Relaxed structures from a DFT study of interstitial O near the interface of amorphous SiO2 on amorphous InGaZnO4

They can include metastable forms and reference structures, such as a clean host or a free molecule. Learned potentials proposed many of the starting structures, and made any amorphous part.

A periodic cell (Ga20In20O151Si35Zn20, charge +2), relaxed in r2SCAN:
246
Lattice="11 0 0 0 11 0 0 0 26.3236" pbc="T T T"
Si 9.332 10.089 0.114
O 4.743 10.29 0.112
O 7.64 9.985 0.19
O 6.752 1.896 0.414
Zn 8.788 2.077 0.352
O 9.781 0.552 0.523
Zn 0.483 5.799 0.539
O 1.578 7.48 0.499
O 4.68 3.748 0.573
O 2.169 2.493 0.722
Ga 6.282 0.152 0.75
O 2.078 10.389 0.803
In 5.445 5.804 0.918
O 9.575 6.069 0.927
O 6.644 7.5 1.159
O 10.023 9.04 1.168
O 9.386 3.438 1.792
Zn 3.077 3.853 1.936
In 8.641 7.584 1.867
Ga 0.944 8.729 1.853
In 1.884 0.977 2.176
O 1.204 4.799 2.17
O 6.065 10.785 2.521
O 8.348 3.838 2.651
O 4.331 5.407 2.669
Zn 4.633 9.351 2.657
O 2.757 8.43 2.822
Ga 10.939 3.651 2.878
O 10.997 7.478 3.059
O 0.327 1.931 3.202
O 5.874 2.8 3.216
O 0.747 10.216 3.152
O 3.5 10.904 3.307
O 3.034 2.528 3.457
Zn 7.67 2.351 3.654
Zn 3.723 6.983 3.748
O 8.177 8.529 3.668
Ga 5.526 4.507 3.805
Zn 0.893 5.972 3.887
Zn 7.397 10.243 3.882
O 6.966 5.64 3.967
In 4.983 1.133 4.059
Ga 2.264 9.79 4.13
O 8.55 0.804 4.242
O 5.178 8.231 4.281
O 10.497 4.506 4.485
In 10.655 0.594 4.664
In 9.988 8.172 4.754
Zn 6.859 7.393 4.926
O 2.473 6.159 4.963
Ga 2.566 2.215 5.218
In 8.487 4.885 5.246
O 6.199 10.874 5.315
O 1.73 0.579 5.415
O 4.758 4.543 5.472
O 7.307 3.135 5.6
O 2.667 9.022 5.715
O 8.634 6.901 5.793
O 10.524 9.839 5.764
O 4.251 1.847 5.947
Zn 5.041 9.295 5.999
O 0.216 7.011 6.083
O 10.11 1.852 6.319
O 1.884 3.565 6.321
Ga 3.176 4.988 6.323
In 7.935 1.217 6.42
Zn 10.899 3.648 6.381
Ga 1.919 7.525 6.513
Ga 5.656 3.515 6.764
O 6.254 7.934 6.952
O 9.442 4.75 7.241
In 2.027 10.493 7.257
O 3.055 6.413 7.461
Ga 10.008 6.595 7.464
O 6.149 1.834 7.637
Zn 10.056 9.791 7.644
O 4.269 10.136 7.591
O 8.183 10.511 7.561
Ga 4.527 0.957 7.708
O 6.581 4.907 7.699
O 4.016 3.904 7.92
Ga 7.529 8.826 7.934
O 1.569 8.631 8.178
O 2.76 1.254 8.257
O 9.226 8.089 8.255
Zn 10.371 1.651 8.357
Zn 5.652 6.602 8.37
O 8.512 2.223 8.476
Ga 2.407 3.039 8.466
O 0.323 10.988 8.466
Ga 7.978 4.037 8.593
O 0.379 6.132 8.734
O 0.56 3.239 8.754
Ga 6.847 1.46 9.438
In 2.282 6.964 9.4
O 4.357 7.631 9.497
O 6.862 9.059 9.648
O 5.067 0.697 9.711
Ga 10.782 4.68 9.658
Zn 4.869 4.127 9.845
In 4.779 9.599 9.787
O 8.947 4.934 9.908
O 6.652 3.285 9.953
Zn 0.929 9.641 9.967
O 3.153 3.05 10.258
O 6.249 6.066 10.431
O 3.458 5.575 10.582
O 2.835 10.115 10.734
O 10.321 10.339 10.829
O 7.7 0.693 10.897
In 3.127 1.126 10.94
In 8.386 9.584 10.949
O 1.365 8.018 11.074
Ga 7.914 5.864 11.2
O 0.53 4.987 11.32
Ga 4.761 6.737 11.323
O 9.786 2.54 11.399
Zn 2.366 4.276 11.531
O 8.93 7.335 11.659
Ga 10.578 0.909 11.808
In 7.764 2.688 11.829
O 1.272 1.614 11.944
O 4.763 8.517 12.036
O 5.728 2.526 12.375
In 0.147 6.919 12.356
Zn 10.588 3.853 12.614
O 7.621 4.67 12.583
In 2.691 8.956 12.732
O 7.58 9.482 12.883
O 3.604 1.102 13.024
O 4.557 5.727 13.068
O 9.899 0.063 13.37
O 2.185 6.884 13.377
Si 5.095 1.526 13.524
O 2.434 4.181 13.458
Ga 5.738 9.191 13.547
O 10.235 5.514 13.633
Zn 8.505 7.882 13.585
O 5.93 0.137 13.661
O 10.396 8.411 13.671
O 1.347 10.2 13.731
Zn 7.904 0.221 13.751
In 5.957 4.258 13.877
Si 3.104 5.634 13.897
In 1.897 2.029 13.969
O 8.206 2.116 14.008
O 10.845 2.684 14.123
Si 10.817 9.908 14.127
O 6.612 7.716 14.37
O 4.062 9.224 14.507
O 5.068 2.562 14.747
Si 9.459 2.564 14.976
Si 9.764 5.473 15.185
O 8.643 6.666 15.379
O 9.089 4.048 15.52
O 6.369 5.279 15.544
O 3.429 5.657 15.477
Si 6.988 6.726 15.623
O 10.343 10.05 15.68
O 2.147 2.035 15.94
O 0.038 5.723 16.12
Si 4.037 9.695 16.086
O 9.715 1.563 16.206
O 5.369 10.593 16.262
O 7.882 10.783 16.437
O 2.726 10.53 16.493
Si 9.486 0.021 16.648
O 4.397 3.742 17.044
Si 3.588 5.12 17.009
O 6.635 7.418 17.028
Si 2.464 1.017 17.13
O 4.201 8.458 17.093
Si 6.499 0.189 17.234
O 6.297 1.789 17.366
O 2.087 4.95 17.609
Si 0.578 5.53 17.626
Si 4.959 2.536 17.936
Si 5.248 7.507 17.878
O 3.777 1.428 18.003
O 4.454 6.11 17.962
O 1.232 0.977 18.168
O 9.909 10.773 18.172
O 0.574 7.009 18.285
O 10.579 4.556 18.453
O 6.462 10.539 18.714
Si 10.904 0.733 19.033
O 10.05 2.087 19.276
O 5.734 8.085 19.317
O 5.363 3.104 19.403
O 2.606 8.111 19.61
Si 10.338 3.599 19.735
Si 1.155 7.395 19.73
Si 5.868 9.612 19.896
O 4.344 9.975 20.326
O 0.298 0.056 20.434
O 3.134 4.035 20.407
O 0.166 8.42 20.496
O 0.666 3.526 20.641
O 1.336 6.044 20.589
Si 4.714 3.874 20.65
O 9.119 4.162 20.671
O 5.279 5.384 20.849
Si 3.334 8.84 20.869
Si 1.782 4.58 21.076
O 6.732 9.773 21.246
Si 0.615 9.751 21.318
O 2.182 9.601 21.711
O 4.057 7.676 21.757
O 4.974 3.042 22.014
Si 5.025 6.42 22.064
Si 8.84 3.993 22.253
O 6.491 6.978 22.421
O 7.561 3.055 22.52
O 1.945 4.68 22.68
O 10.824 9.866 22.703
O 6.074 0.85 22.834
Si 6.747 10.38 22.767
O 10.204 3.457 22.942
O 8.914 8.064 22.862
Si 6.125 2.445 22.967
O 8.558 5.427 23.04
O 8.322 10.627 23.109
Si 7.863 6.906 23.219
O 4.395 5.562 23.323
Si 9.442 9.511 23.406
O 6.07 9.402 23.845
Si 2.948 5.037 23.878
O 5.803 2.873 24.51
Si 10.604 3.443 24.512
O 2.38 6.316 24.721
O 0.75 2.341 24.803
O 2.996 3.678 24.788
O 7.581 6.944 24.832
O 9.722 9.481 24.994
O 2.995 0.9 25.14
O 2.865 9.067 25.065
O 9.132 3.175 25.202
O 10.925 4.914 25.158
Si 2.258 2.356 25.419
In 8.733 5.277 25.568
In 6.187 8.457 25.618
Si 2.78 7.552 25.687
Si 3.152 10.45 25.897
Si 5.973 3.219 26.072
O 4.333 7.264 26.175
O 6.915 4.548 26.297

A periodic cell (Ga20In20O151Si35Zn20, charge +2), relaxed in r2SCAN:
246
Lattice="11 0 0 0 11 0 0 0 26.3236" pbc="T T T"
O 6.901 4.506 0.045
Si 9.298 10.033 0.06
Zn 8.6 1.918 0.167
O 7.601 9.966 0.161
O 4.659 10.227 0.162
O 9.767 0.521 0.323
O 6.58 1.825 0.265
O 4.614 3.788 0.528
O 1.563 7.46 0.523
Zn 0.482 5.779 0.554
Ga 6.206 0.102 0.722
O 2.148 2.496 0.729
O 1.996 10.367 0.814
In 5.429 5.807 0.92
O 9.568 6.121 0.925
O 6.654 7.484 1.153
O 9.993 9.06 1.182
O 9.628 3.785 1.656
O 8.592 2.941 1.933
Zn 3.083 3.871 1.944
In 8.63 7.608 1.923
Ga 0.945 8.756 1.862
In 1.867 0.994 2.185
O 1.246 4.851 2.22
O 6.08 10.801 2.508
O 4.376 5.414 2.69
Zn 4.635 9.371 2.662
O 2.736 8.45 2.831
Ga 0 3.706 2.962
O 10.962 7.515 3.079
O 0.299 1.963 3.202
O 5.981 2.839 3.185
O 0.745 10.249 3.178
O 3.51 10.937 3.284
O 3.058 2.548 3.452
Zn 7.794 2.424 3.664
Zn 3.73 6.998 3.732
O 8.181 8.559 3.709
Ga 5.607 4.531 3.803
O 7.093 5.621 3.934
Zn 0.877 6.041 3.939
Zn 7.401 10.286 3.895
In 5.019 1.185 4.009
Ga 2.281 9.826 4.135
O 8.587 0.801 4.304
O 5.182 8.239 4.253
O 10.434 4.539 4.527
In 10.684 0.618 4.699
In 9.995 8.223 4.801
Zn 6.868 7.41 4.899
O 2.493 6.183 4.961
Ga 2.613 2.247 5.222
O 6.169 10.9 5.299
O 1.776 0.614 5.408
In 8.448 4.959 5.431
O 4.821 4.599 5.467
O 7.362 3.142 5.576
O 2.698 9.05 5.714
O 10.615 9.86 5.818
O 4.314 1.916 5.931
O 8.653 6.979 5.883
Zn 5.052 9.314 5.979
O 0.252 7.027 6.091
O 10.156 1.883 6.346
O 1.922 3.604 6.307
Ga 3.219 5.022 6.307
In 7.966 1.228 6.423
Zn 10.93 3.68 6.399
Ga 1.954 7.557 6.52
Ga 5.663 3.51 6.755
O 6.251 7.94 6.947
O 9.502 4.786 7.312
In 2.038 10.516 7.253
O 3.09 6.436 7.46
Ga 10.05 6.652 7.499
O 8.198 10.503 7.531
O 6.183 1.843 7.635
O 6.652 4.907 7.648
O 4.282 10.152 7.589
Ga 4.56 0.966 7.686
Zn 10.073 9.832 7.687
O 4.058 3.938 7.92
Ga 7.547 8.819 7.916
O 2.794 1.29 8.212
O 1.598 8.65 8.18
O 9.254 8.128 8.316
Zn 10.408 1.682 8.373
Zn 5.659 6.608 8.35
O 0.362 0.02 8.492
O 8.537 2.224 8.487
Ga 2.446 3.067 8.463
Ga 7.995 4.034 8.626
O 0.6 3.274 8.751
O 0.405 6.171 8.765
Ga 6.865 1.461 9.445
In 2.308 6.984 9.406
O 4.377 7.64 9.503
O 6.871 9.072 9.629
O 5.084 0.712 9.704
Ga 10.801 4.702 9.656
In 4.794 9.613 9.766
O 6.667 3.293 9.949
Zn 4.889 4.143 9.864
O 8.966 4.931 9.938
Zn 0.956 9.658 9.975
O 3.179 3.058 10.256
O 6.257 6.057 10.418
O 3.471 5.584 10.585
O 2.86 10.129 10.731
O 10.332 10.339 10.823
O 7.717 0.693 10.906
In 3.155 1.137 10.948
In 8.405 9.563 10.929
O 1.385 8.034 11.083
Ga 7.919 5.87 11.208
O 0.549 4.992 11.323
Ga 4.775 6.746 11.321
O 9.799 2.542 11.393
Zn 2.382 4.28 11.533
O 8.933 7.342 11.657
Ga 10.592 0.911 11.796
In 7.777 2.699 11.831
O 1.287 1.616 11.939
O 4.774 8.518 12.042
O 5.738 2.517 12.363
In 0.163 6.921 12.355
Zn 10.606 3.852 12.61
O 7.614 4.678 12.588
In 2.704 8.962 12.734
O 7.587 9.478 12.863
O 3.617 1.102 13.033
O 4.567 5.731 13.068
O 9.91 0.066 13.358
O 2.192 6.886 13.375
Si 5.111 1.528 13.524
O 2.448 4.183 13.461
Ga 5.747 9.193 13.55
O 10.229 5.516 13.62
Zn 8.514 7.888 13.587
O 5.944 0.136 13.663
Zn 7.917 0.225 13.687
O 10.405 8.413 13.663
O 1.354 10.205 13.732
In 5.96 4.262 13.886
Si 3.113 5.64 13.896
In 1.903 2.025 13.973
O 8.213 2.111 13.996
O 10.851 2.682 14.121
Si 10.821 9.91 14.122
O 6.629 7.733 14.383
O 4.068 9.226 14.508
O 5.09 2.561 14.746
Si 9.464 2.558 14.97
Si 9.765 5.468 15.174
O 8.652 6.665 15.383
O 9.087 4.042 15.508
O 6.37 5.292 15.549
O 3.432 5.677 15.476
Si 6.998 6.734 15.633
O 10.331 10.045 15.669
O 2.122 2.024 15.946
O 0.047 5.708 16.102
Si 4.039 9.693 16.089
O 9.709 1.554 16.2
O 5.368 10.593 16.269
O 2.725 10.523 16.495
O 7.878 10.77 16.47
Si 9.481 0.013 16.647
O 4.386 3.745 17.015
Si 3.591 5.131 17.004
O 6.644 7.423 17.041
Si 2.46 1.011 17.133
O 4.205 8.454 17.094
Si 6.492 0.191 17.246
O 6.297 1.795 17.357
O 2.091 4.964 17.608
Si 0.575 5.522 17.613
Si 4.955 2.544 17.91
Si 5.253 7.509 17.885
O 3.78 1.431 17.99
O 4.464 6.108 17.965
O 1.246 0.961 18.192
O 9.925 10.754 18.164
O 0.543 7.001 18.273
O 10.581 4.537 18.431
O 6.429 10.559 18.735
Si 10.905 0.719 19.034
O 10.043 2.071 19.256
O 5.725 8.095 19.327
O 5.351 3.13 19.37
O 2.57 8.104 19.604
Si 10.334 3.582 19.713
Si 1.118 7.387 19.72
Si 5.833 9.624 19.909
O 4.301 9.967 20.328
O 0.268 0.049 20.447
O 3.117 4.048 20.404
O 0.128 8.411 20.485
O 0.658 3.506 20.626
Si 4.698 3.878 20.626
O 1.297 6.035 20.58
O 9.119 4.145 20.651
O 5.266 5.383 20.848
Si 3.293 8.828 20.867
Si 1.756 4.575 21.069
Si 0.575 9.735 21.32
O 6.679 9.801 21.272
O 2.141 9.58 21.718
O 4.015 7.662 21.752
O 4.964 3.011 21.964
Si 4.982 6.407 22.064
Si 8.83 3.961 22.229
O 6.436 6.971 22.449
O 7.561 3.001 22.467
O 1.898 4.678 22.675
O 10.774 9.834 22.702
O 8.865 8.016 22.811
Si 6.7 10.377 22.804
O 6.05 0.856 22.921
Si 6.11 2.458 22.945
O 10.19 3.442 22.942
O 8.513 5.384 23.008
Si 7.83 6.856 23.203
O 8.28 10.579 23.157
O 4.343 5.542 23.312
Si 9.396 9.443 23.393
Si 2.907 5.007 23.875
O 5.997 9.396 23.864
O 5.784 3.017 24.443
Si 10.559 3.417 24.52
O 0.701 2.316 24.821
O 2.952 3.631 24.759
O 2.347 6.269 24.753
O 7.566 6.893 24.823
O 9.665 9.32 24.982
O 2.804 9.036 25.072
O 2.945 0.866 25.165
O 9.071 3.157 25.179
O 10.874 4.884 25.188
Si 2.213 2.329 25.427
In 8.7 5.243 25.602
In 6.181 8.413 25.607
Si 2.752 7.522 25.698
Si 3.084 10.412 25.916
Si 5.899 3.234 26.031
O 4.316 7.248 26.165

A periodic cell (Ga20In20O151Si35Zn20, charge -1, net moment 1 μB), relaxed in r2SCAN:
246
Lattice="11 0 0 0 11 0 0 0 26.3236" pbc="T T T"
O 7.755 10.209 0.07
Si 9.423 10.235 0.137
O 7.068 2.015 0.221
O 9.648 6.577 0.37
O 10.037 0.654 0.528
Zn 0.487 5.828 0.504
O 1.5 7.64 0.451
Zn 9.037 2.22 0.598
O 4.608 2.651 0.569
Ga 6.435 0.38 0.729
O 1.981 2.723 0.75
O 2.356 10.625 0.888
In 5.642 6.177 1.044
O 9.947 9.174 1.273
O 6.364 8.192 1.376
O 7.697 5.815 1.551
Zn 3.487 3.529 1.858
In 8.584 7.662 1.947
Ga 0.737 8.633 1.976
In 1.621 1.096 2.068
O 9.027 3.25 2.226
O 0.793 4.924 2.206
O 6.348 0.026 2.496
O 4.413 5.286 2.518
Zn 5.254 9.239 2.671
Ga 10.628 3.707 2.941
O 2.288 8.155 2.978
O 10.616 7.437 3.066
O 0.787 10.3 3.111
O 5.991 2.833 3.206
O 0.436 2.124 3.428
O 3.155 2.251 3.353
O 3.882 10.476 3.359
Zn 7.844 2.447 3.472
Zn 3.624 6.922 3.658
Ga 5.607 4.509 3.801
O 8.08 8.545 3.807
Zn 0.766 6.007 3.874
In 5.041 1.099 3.953
Ga 2.365 9.729 4.012
Zn 7.525 10.345 3.953
O 6.989 5.635 4.133
O 8.637 0.87 4.311
O 5.109 8.044 4.268
O 10.32 4.553 4.611
In 10.717 0.611 4.71
O 2.404 6.085 4.912
In 9.892 8.182 4.879
Zn 6.805 7.381 5.031
Ga 2.591 2.175 5.13
O 6.19 10.836 5.307
O 1.817 0.527 5.354
O 4.722 4.524 5.42
In 8.394 4.916 5.496
O 7.286 3.119 5.625
O 2.68 9.001 5.686
O 10.593 9.838 5.811
O 4.297 1.867 5.882
Zn 4.963 9.291 5.897
O 8.61 6.946 6.013
O 0.205 7.011 6.111
O 1.891 3.509 6.251
Zn 10.89 3.642 6.339
Ga 3.139 4.959 6.264
In 7.957 1.236 6.404
O 10.159 1.84 6.376
Ga 1.924 7.519 6.476
Ga 5.626 3.468 6.709
O 6.199 7.941 6.972
In 1.995 10.464 7.205
O 9.471 4.748 7.378
O 3.016 6.364 7.431
Ga 10.002 6.639 7.526
O 8.182 10.494 7.514
Ga 4.514 0.933 7.612
O 6.134 1.799 7.636
O 4.256 10.116 7.564
O 6.59 4.886 7.654
Zn 10.049 9.829 7.69
O 4.013 3.882 7.895
Ga 7.52 8.819 7.904
O 2.761 1.238 8.176
O 1.59 8.609 8.165
Zn 10.38 1.655 8.382
Ga 2.408 3.005 8.426
Zn 5.659 6.578 8.359
O 9.225 8.136 8.36
O 8.494 2.201 8.487
O 0.352 10.99 8.485
Ga 7.957 4.009 8.62
O 0.58 3.248 8.752
O 0.355 6.164 8.795
Ga 6.804 1.441 9.424
In 2.279 6.952 9.383
O 4.348 7.604 9.488
Ga 10.763 4.668 9.642
O 6.826 9.069 9.612
O 5.025 0.686 9.71
In 4.744 9.592 9.705
Zn 4.828 4.086 9.817
O 6.613 3.282 9.934
O 8.931 4.869 9.968
Zn 0.936 9.641 9.965
O 3.125 3.018 10.236
O 6.273 6.085 10.43
O 3.467 5.543 10.57
O 2.839 10.099 10.741
O 7.668 0.681 10.869
In 8.36 9.608 10.886
O 10.31 10.306 10.859
In 3.154 1.106 10.952
O 1.374 7.997 11.082
Ga 7.915 5.836 11.228
O 0.521 4.966 11.315
Ga 4.762 6.718 11.305
O 9.769 2.501 11.418
Zn 2.345 4.251 11.507
O 8.959 7.286 11.672
Ga 10.57 0.877 11.817
In 7.736 2.659 11.798
O 1.27 1.573 11.951
O 4.741 8.477 12.042
O 5.705 2.496 12.348
In 0.124 6.906 12.337
Zn 10.566 3.835 12.6
O 7.603 4.635 12.597
In 2.678 8.931 12.709
O 7.566 9.459 12.815
O 3.596 1.094 13.043
O 4.552 5.703 13.068
O 9.92 0.052 13.414
O 2.437 4.154 13.443
O 2.171 6.858 13.374
Si 5.099 1.518 13.526
Ga 5.737 9.188 13.509
O 5.923 0.117 13.645
Zn 8.502 7.893 13.552
Zn 7.902 0.199 13.679
O 10.244 5.499 13.651
O 10.398 8.39 13.714
O 1.361 10.16 13.77
In 5.937 4.201 13.88
Si 3.094 5.612 13.875
In 1.888 2.011 13.968
O 8.203 2.093 13.991
O 10.845 2.689 14.132
Si 10.826 9.888 14.158
O 6.612 7.743 14.382
O 4.052 9.231 14.497
O 5.088 2.509 14.776
Si 9.447 2.553 14.951
Si 9.738 5.454 15.185
O 8.625 6.646 15.389
O 9.057 4.029 15.511
O 6.332 5.282 15.52
O 3.381 5.648 15.469
Si 6.97 6.717 15.6
O 10.368 10.05 15.727
O 2.089 2.016 15.95
Si 4.027 9.701 16.066
O 9.706 1.576 16.207
O 10.986 5.683 16.167
O 5.357 10.598 16.263
O 7.887 10.78 16.441
O 2.722 10.528 16.524
Si 9.488 0.04 16.654
O 4.375 3.736 17.009
Si 3.556 5.103 16.987
O 6.617 7.388 17.023
Si 2.443 1.023 17.139
O 4.191 8.453 17.065
Si 6.499 0.188 17.217
O 6.294 1.785 17.383
O 2.062 4.899 17.608
Si 0.57 5.519 17.652
Si 5.222 7.489 17.848
Si 4.946 2.543 17.91
O 4.407 6.104 17.945
O 3.764 1.44 18.006
O 1.231 0.989 18.217
O 9.881 10.853 18.201
O 0.652 7.023 18.253
O 10.574 4.626 18.573
O 6.479 10.515 18.687
Si 10.889 0.791 19.072
O 5.71 8.062 19.288
O 10.069 2.161 19.363
O 5.349 3.166 19.356
O 2.664 8.158 19.589
Si 1.22 7.428 19.696
Si 10.329 3.672 19.862
Si 5.921 9.575 19.869
O 3.121 4.055 20.413
O 0.206 8.457 20.418
O 4.429 9.988 20.369
O 0.251 0.09 20.475
Si 4.709 3.915 20.623
O 1.389 6.098 20.587
O 0.655 3.604 20.77
O 9.117 4.247 20.807
O 5.265 5.425 20.84
Si 3.373 8.875 20.87
Si 1.812 4.644 21.134
O 6.878 9.671 21.159
Si 0.621 9.76 21.299
O 2.2 9.653 21.664
O 4.059 7.701 21.76
O 4.997 3.048 21.949
Si 5.043 6.453 22.075
Si 8.798 4.079 22.398
O 6.513 7.017 22.394
O 6.169 0.816 22.51
O 7.565 3.066 22.583
O 2.013 4.782 22.72
O 10.844 9.748 22.687
Si 6.835 10.354 22.652
Si 6.126 2.375 22.874
O 10.154 3.584 23.1
O 8.889 8.031 23.12
O 8.387 10.602 23.09
O 8.407 5.445 23.249
O 4.44 5.606 23.333
Si 7.744 6.942 23.406
Si 9.493 9.499 23.491
O 6.086 9.436 23.722
Si 2.964 5.227 23.945
O 5.709 2.575 24.413
Si 10.724 3.696 24.619
O 2.481 6.626 24.612
O 0.809 2.495 24.76
O 3.056 3.927 24.938
O 7.266 7.014 24.971
O 9.89 9.614 25.041
O 2.991 1.11 25.116
O 0.356 5.077 25.088
O 2.951 9.291 25.126
Si 2.28 2.557 25.47
O 9.343 3.515 25.527
In 6.063 8.76 25.627
Si 2.772 7.767 25.726
In 8.278 5.259 25.882
Si 3.286 10.708 25.909
Si 5.844 2.991 25.969
O 6.259 4.57 26.035
O 4.298 7.428 26.273
O 4.929 10.575 26.251

A periodic cell (Ga20In20O151Si35Zn20, charge -2), relaxed in r2SCAN:
246
Lattice="11 0 0 0 11 0 0 0 26.3236" pbc="T T T"
O 7.537 10.039 0.101
O 4.656 10.443 0.055
Si 9.227 10.078 0.19
O 6.69 1.971 0.342
O 4.564 3.609 0.53
O 1.444 7.6 0.502
O 9.667 0.548 0.575
Zn 0.284 5.949 0.648
Ga 6.238 0.242 0.716
Zn 8.77 2.125 0.714
In 5.178 5.727 0.662
O 2.064 2.541 0.835
O 2.002 10.472 0.852
O 9.438 6.245 1.199
O 9.89 9.066 1.262
O 6.122 7.896 1.355
O 6.901 5.249 1.683
Ga 0.669 8.875 1.78
Zn 3.002 3.903 2.019
O 9.108 3.349 2.191
O 1.081 4.824 2.186
In 1.994 1.024 2.308
In 7.884 7.079 2.272
Zn 5.015 9.121 2.536
O 6.158 10.839 2.494
O 4.301 5.378 2.615
O 3.15 8.375 2.665
Ga 10.764 3.672 2.876
O 6.125 2.849 3.205
O 0.301 7.631 3.193
O 0.878 10.234 3.214
O 0.481 2.059 3.324
O 3.597 10.963 3.343
O 3.196 2.574 3.477
Zn 7.982 2.554 3.518
Ga 5.854 4.652 3.452
Zn 3.895 6.943 3.737
Zn 0.989 5.968 3.846
O 8.18 8.514 3.768
Zn 7.577 10.329 3.793
Ga 2.509 9.585 3.886
In 5.135 1.204 3.987
O 7.182 5.821 4.137
O 8.688 0.879 4.191
O 5.285 8.224 4.408
O 10.499 4.622 4.526
In 10.779 0.645 4.683
In 10.072 8.238 4.733
O 2.561 6.216 4.951
Ga 2.697 2.28 5.219
Zn 6.957 7.506 5.194
O 4.958 4.623 5.313
O 6.372 10.941 5.29
O 1.75 0.765 5.547
In 8.567 5.003 5.508
O 7.51 3.198 5.55
O 2.667 9.117 5.634
O 10.16 9.985 5.787
O 4.394 1.909 5.928
Zn 5.164 9.426 5.945
O 8.794 7.028 6.008
O 0.33 7.187 6.141
Ga 3.403 5.062 6.23
In 8.054 1.219 6.297
O 10.2 1.962 6.288
Zn 0.046 3.731 6.286
O 2.06 3.664 6.346
Ga 2.075 7.58 6.455
Ga 5.826 3.56 6.602
O 6.35 8.034 7.071
In 2.181 10.583 7.22
O 9.677 4.829 7.367
O 3.195 6.457 7.426
O 6.333 1.923 7.548
Ga 10.118 6.777 7.505
O 4.37 10.215 7.529
O 6.786 4.955 7.609
Ga 4.715 1.038 7.692
Zn 10.087 9.984 7.708
O 4.23 3.992 7.891
O 8.065 10.745 7.892
Ga 7.609 8.927 8.05
O 1.761 8.719 8.174
O 2.949 1.344 8.314
Zn 10.59 1.784 8.267
Zn 5.725 6.589 8.345
O 0.473 0.083 8.418
Ga 2.592 3.154 8.398
O 9.336 8.285 8.378
O 8.724 2.259 8.485
Ga 8.085 4.012 8.602
O 0.76 3.343 8.789
O 0.43 6.304 8.821
Ga 7.188 1.271 9.276
In 2.371 7.047 9.37
O 4.47 7.644 9.493
O 5.306 0.679 9.61
Ga 10.845 4.762 9.591
In 4.872 9.625 9.726
Zn 5.074 4.059 9.823
O 6.919 8.953 9.762
O 6.811 3.19 9.873
O 9.005 4.965 9.922
Zn 1.057 9.69 9.911
O 3.333 3.134 10.249
O 6.224 5.915 10.449
O 3.384 5.687 10.623
O 2.971 10.161 10.703
In 3.209 1.182 10.841
O 10.414 10.313 10.762
O 7.853 0.624 10.931
In 8.518 9.496 10.95
O 1.443 8.085 11.11
Ga 7.934 5.823 11.204
O 0.55 5.002 11.304
Ga 4.766 6.723 11.312
O 9.816 2.561 11.38
Zn 2.389 4.287 11.487
Ga 10.596 0.914 11.687
In 7.773 2.666 11.736
O 8.965 7.286 11.668
O 1.312 1.599 11.85
O 4.772 8.466 12.069
O 5.745 2.501 12.31
In 0.205 6.912 12.322
Zn 10.611 3.855 12.586
O 7.646 4.638 12.588
In 2.715 8.973 12.708
O 7.606 9.408 12.847
O 3.62 1.11 12.966
O 4.56 5.678 13.088
O 9.954 0.071 13.283
Zn 7.915 0.233 13.436
O 2.423 4.149 13.43
O 2.193 6.869 13.396
Si 5.118 1.515 13.476
Ga 5.768 9.18 13.525
O 5.933 0.106 13.586
O 10.269 5.518 13.643
Zn 8.537 7.851 13.592
O 10.434 8.413 13.635
O 1.379 10.216 13.77
In 1.893 1.961 13.903
O 8.212 2.076 13.932
In 5.966 4.184 13.854
Si 3.093 5.596 13.879
O 10.86 2.67 14.11
Si 10.824 9.923 14.079
O 6.601 7.733 14.423
O 4.062 9.251 14.501
O 5.11 2.49 14.741
Si 9.447 2.519 14.904
Si 9.735 5.422 15.161
O 8.624 6.623 15.376
O 9.043 3.998 15.455
O 6.339 5.248 15.515
O 3.342 5.619 15.483
Si 6.962 6.687 15.613
O 10.267 10.044 15.619
O 2.106 1.956 15.895
Si 4.022 9.688 16.077
O 9.664 1.543 16.172
O 10.96 5.618 16.175
O 5.328 10.614 16.297
Si 9.442 0.007 16.622
O 2.701 10.479 16.553
O 7.839 10.758 16.562
O 4.331 3.706 17.013
Si 3.505 5.072 16.998
O 4.199 8.419 17.049
Si 2.426 0.996 17.118
O 6.612 7.32 17.057
Si 6.447 0.177 17.298
O 6.255 1.778 17.477
O 2.015 4.874 17.638
Si 0.499 5.446 17.675
Si 5.2 7.442 17.853
O 3.722 1.421 18.018
Si 4.891 2.539 17.955
O 4.365 6.07 17.954
O 9.933 10.745 18.133
O 1.21 0.997 18.188
O 0.515 6.951 18.283
O 10.499 4.525 18.568
O 6.355 10.493 18.767
Si 10.877 0.715 19.029
O 9.989 2.044 19.299
O 5.646 8.009 19.304
O 5.231 3.194 19.403
Si 1.047 7.355 19.74
O 2.523 8.024 19.656
Si 10.237 3.54 19.84
Si 5.788 9.514 19.917
O 0.244 0.034 20.44
O 0.054 8.419 20.438
O 4.269 9.885 20.373
O 3.035 4.172 20.471
O 1.125 6.021 20.637
O 0.586 3.463 20.72
Si 4.611 3.922 20.694
O 9.017 4.029 20.805
Si 3.24 8.767 20.918
O 5.263 5.383 20.988
Si 1.642 4.586 21.148
O 6.69 9.565 21.244
Si 0.5 9.712 21.322
O 2.066 9.536 21.722
O 3.953 7.623 21.819
O 4.811 2.983 21.984
Si 4.918 6.383 22.224
Si 8.663 3.971 22.406
O 6.01 0.76 22.477
O 7.366 3.034 22.649
O 1.731 4.682 22.742
O 10.68 9.775 22.682
Si 6.663 10.302 22.717
O 6.302 6.968 22.761
Si 5.938 2.301 22.915
O 8.371 5.433 23.039
O 8.754 8.011 23.058
O 8.22 10.572 23.114
O 9.988 3.46 23.172
O 4.171 5.499 23.375
Si 7.731 6.839 23.497
Si 9.333 9.467 23.494
O 5.908 9.473 23.852
Si 2.696 5.111 23.951
O 5.427 2.372 24.451
O 2.143 6.483 24.631
Si 10.41 3.577 24.748
O 2.756 3.807 24.916
O 0.549 2.435 24.975
O 9.703 9.538 25.049
O 7.485 6.961 25.109
O 2.736 9.188 25.075
O 2.798 1.001 25.17
O 10.81 5.024 25.322
Si 2.069 2.439 25.542
O 9.002 3.271 25.53
O 6.455 4.516 25.479
Si 2.605 7.661 25.656
In 6.05 8.559 25.662
Si 5.752 3.105 25.869
Si 3.045 10.561 25.93
O 4.171 7.266 25.998
In 8.304 5.129 26.252
